Relaxed structures: Zn0.375Cd0.625Se/Hg0.3125Zn0.25Cd0.4375Se0.875Te0.125 on InP(001)

Each layer is strained to the substrate's lattice, and an alloy is one quasirandom cell.

Bulk Hg0.3125Zn0.25Cd0.4375Se0.875Te0.125, strained in its (001) plane (7 Cd, 5 Hg, 14 Se, 2 Te and 4 Zn atoms), relaxed in r2SCAN+rVV10:
32
Lattice="8.3226 0 0 0 8.3226 0 0 0 12.6089" pbc="T T T"
Zn 8.293 0.027 0.738
Hg 4.167 0.032 0.76
Cd 4.176 4.117 0.763
Zn 8.293 4.135 0.77
Se 1.951 0.024 2.197
Se 6.364 0.022 2.245
Se 1.967 4.129 2.205
Se 6.348 4.126 2.243
Cd 2.071 6.246 3.803
Cd 6.226 6.232 3.788
Hg 2.011 2.061 3.915
Cd 6.306 2.075 3.88
Se 4.189 2.126 5.428
Se 4.169 6.199 5.418
Se 8.283 2.01 5.614
Te 8.289 6.313 5.626
Hg 4.264 -0.001 7.032
Zn 8.183 0.112 7.124
Cd 4.226 4.16 7.122
Cd 0.017 4.065 7.248
Te 1.988 0.024 8.609
Se 6.349 0.131 8.739
Se 2.148 4.152 8.734
Se 6.253 4.047 8.841
Zn 6.319 2.067 10.289
Cd 6.314 6.276 10.253
Hg 2.026 2.104 10.434
Hg 1.972 6.228 10.382
Se 4.33 2.086 11.715
Se 4.194 6.223 11.812
Se 8.182 2.09 11.951
Se 8.261 6.234 12.065

A superlattice of the two layers (26 Cd, 7 Hg, 45 Se, 3 Te and 15 Zn atoms), relaxed in r2SCAN:
96
Lattice="8.3226 0 0 0 8.3226 0 0 0 36.927" pbc="T T T"
Cd 4.155 0.041 0.741
Cd 4.153 4.134 0.743
Zn 0.014 0.149 0.881
Cd 0.005 4.054 0.925
Se 6.327 0.149 2.28
Se 2.002 0.151 2.297
Se 2.133 4.048 2.445
Se 6.188 4.048 2.432
Zn 6.259 2.051 3.843
Cd 2.038 6.305 3.793
Cd 6.278 6.305 3.782
Zn 2.063 2.052 3.853
Se 4.163 1.961 5.169
Se 8.319 2.084 5.255
Se 4.161 6.352 5.322
Se 8.316 6.241 5.429
Zn 4.157 0.033 6.684
Zn 8.316 0.038 6.676
Cd 4.157 4.114 6.709
Zn 8.316 4.123 6.698
Se 2.074 0.018 8.014
Se 6.238 0.018 8.016
Se 1.953 4.165 8.159
Se 6.359 4.165 8.162
Cd 2.036 2.036 9.694
Cd 6.274 2.037 9.694
Cd 2.037 6.307 9.707
Cd 6.274 6.308 9.707
Se 4.156 2.079 11.232
Se 8.316 1.948 11.338
Se 4.156 6.25 11.284
Se 8.316 6.383 11.39
Cd 8.316 4.142 12.78
Cd 4.157 0.032 12.882
Zn 8.311 0.034 12.852
Cd 4.158 4.135 12.865
Se 1.944 0.102 14.332
Se 6.365 0.098 14.343
Se 2.04 4.055 14.422
Se 6.274 4.056 14.428
Zn 1.994 2.051 15.831
Zn 6.327 2.053 15.838
Cd 1.996 6.267 15.844
Cd 6.324 6.262 15.861
Se 4.155 2.061 17.036
Se 0.006 2.064 17.334
Se 4.153 6.227 17.31
Se 0.008 6.234 17.562
Zn 0 0.041 18.796
Hg 4.145 0.092 18.804
Cd 4.127 4.046 18.766
Zn 0.019 4.094 18.796
Se 6.337 4.085 20.208
Se 1.956 0.02 20.282
Se 6.356 0.038 20.255
Se 1.971 4.107 20.286
Cd 6.222 6.203 21.752
Cd 6.303 2.082 21.907
Cd 2.08 6.23 21.861
Hg 2.012 2.05 21.995
Se 4.196 6.184 23.442
Se 4.203 2.117 23.479
Te 8.26 6.305 23.636
Se 8.264 2.009 23.658
Zn 8.18 0.096 25.144
Hg 4.271 8.301 25.061
Cd 4.23 4.158 25.158
Cd 0.016 4.072 25.28
Te 1.986 0.018 26.634
Se 6.353 0.12 26.771
Se 2.147 4.147 26.765
Se 6.255 4.045 26.875
Zn 6.318 2.06 28.307
Cd 6.314 6.271 28.287
Hg 1.972 6.224 28.408
Hg 2.032 2.098 28.467
Se 4.339 2.086 29.749
Se 4.195 6.218 29.84
Se 8.178 2.092 29.981
Se 8.261 6.229 30.093
Hg 4.188 0.024 31.395
Zn 8.291 0.025 31.366
Cd 4.215 4.12 31.407
Zn 8.286 4.137 31.414
Se 1.955 0.016 32.807
Se 1.98 4.135 32.814
Se 6.375 0.006 32.894
Se 6.363 4.15 32.93
Cd 2.082 6.24 34.409
Hg 1.996 2.068 34.498
Cd 6.315 2.061 34.523
Cd 6.237 6.254 34.504
Se 4.162 2.09 36.022
Se 4.133 6.246 36.086
Se 8.314 2 36.23
Te 0.031 6.342 36.294
